Relaxed structures: Fm-3m Al(110) on F-43m BeTe(110)

4 cells of Al(110) on 2 of BeTe(110), with [1-11] along [1-1-2]; the film is strained by +0.4% and +0.4% in the plane and +0.0% along its normal. The learned potential PET-MAD placed the film on the substrate, for up to three pairs of terminations. DFT then relaxed up to 6 Å on each side of the interface, with the rest of the substrate held and the rest of the film rigid, and the same atoms of each slab alone.

The interface (Al36Be20Te20), relaxed in r2SCAN+rVV10:
76
Lattice="3.9915 5.6448 0 -3.9915 5.6448 0 0 0 44.8" pbc="T T F"
Te 0.005 1.301 6.699
Te 0.005 6.946 6.699
Be -1.991 8.058 7.34
Be 2.001 8.058 7.34
Be 0.002 0.013 8.78
Be 0.002 5.658 8.78
Te -1.993 4.237 8.863
Te 1.998 4.237 8.863
Te 0.002 1.399 10.827
Te 0.002 7.044 10.827
Be -1.994 8.457 10.854
Be 1.998 8.457 10.854
Be 0 0 12.824
Te -1.996 4.234 12.824
Te 1.996 4.234 12.824
Be 0 5.645 12.824
Te 0 1.411 14.82
Be -1.996 2.822 14.82
Be 1.996 2.822 14.82
Te 0 7.056 14.82
Be 0 0 16.815
Te -1.996 4.234 16.815
Te 1.996 4.234 16.815
Be 0 5.645 16.815
Te 0 1.411 18.811
Be -1.996 2.822 18.811
Be 1.996 2.822 18.811
Te 0 7.056 18.811
Te -1.997 4.241 20.785
Te 1.994 4.241 20.785
Be -0.001 5.646 20.806
Be 3.99 5.646 20.806
Be -1.998 8.451 22.744
Be 1.994 8.451 22.743
Te -0.002 1.423 22.802
Te -0.002 7.067 22.802
Te -2.002 4.214 24.719
Te 1.99 4.214 24.72
Be -0.007 0.044 24.808
Be -0.007 5.689 24.808
Al -0.028 1.206 26.995
Al -0.033 4.002 26.993
Al -0.027 6.85 26.995
Al -0.033 9.646 26.993
Al -2.026 5.375 28.407
Al 1.966 5.375 28.407
Al -2.026 8.215 28.354
Al 1.965 8.215 28.354
Al -0.029 1.15 29.772
Al -0.03 3.969 29.819
Al -0.029 6.795 29.772
Al -0.03 9.614 29.819
Al -2.025 5.373 31.172
Al 1.967 5.373 31.172
Al -2.025 8.187 31.168
Al 1.966 8.187 31.168
Al -0.029 1.131 32.599
Al -0.029 3.954 32.599
Al -0.029 6.776 32.599
Al -0.029 9.598 32.599
Al -2.027 5.362 34.034
Al 1.965 5.362 34.034
Al -2.026 8.184 34.034
Al 1.965 8.184 34.034
Al -0.03 1.126 35.402
Al -0.03 3.948 35.402
Al -0.03 6.771 35.402
Al -0.03 9.593 35.402
Al -2.026 5.353 36.869
Al 1.966 5.353 36.869
Al -2.026 8.175 36.869
Al 1.966 8.175 36.869
Al -0.03 1.117 38.178
Al -0.03 3.939 38.178
Al -0.03 6.762 38.178
Al -0.03 9.584 38.178

The strained slab of Fm-3m Al(110) alone (Al36), relaxed in r2SCAN+rVV10:
36
Lattice="3.9915 5.6448 0 -3.9915 5.6448 0 0 0 25.6" pbc="T T F"
Al -0.03 1.132 7.155
Al -0.03 3.955 7.155
Al -0.03 6.777 7.155
Al -0.03 9.6 7.155
Al -2.026 5.366 8.502
Al 1.966 5.366 8.502
Al -2.026 8.188 8.502
Al 1.966 8.188 8.502
Al -0.03 1.133 9.936
Al -0.03 3.956 9.936
Al -0.03 6.778 9.936
Al -0.03 9.601 9.936
Al -2.026 5.368 11.332
Al 1.966 5.368 11.332
Al -2.026 8.19 11.332
Al 1.966 8.19 11.332
Al -0.03 1.136 12.794
Al -0.03 3.958 12.794
Al -0.03 6.78 12.794
Al -0.03 9.603 12.794
Al -2.027 5.366 14.229
Al 1.964 5.366 14.229
Al -2.027 8.189 14.229
Al 1.964 8.189 14.229
Al -0.03 1.13 15.597
Al -0.03 3.953 15.597
Al -0.03 6.775 15.597
Al -0.03 9.598 15.597
Al -2.026 5.357 17.064
Al 1.965 5.357 17.064
Al -2.026 8.18 17.064
Al 1.965 8.18 17.064
Al -0.031 1.121 18.372
Al -0.03 3.944 18.372
Al -0.03 6.766 18.372
Al -0.03 9.589 18.372
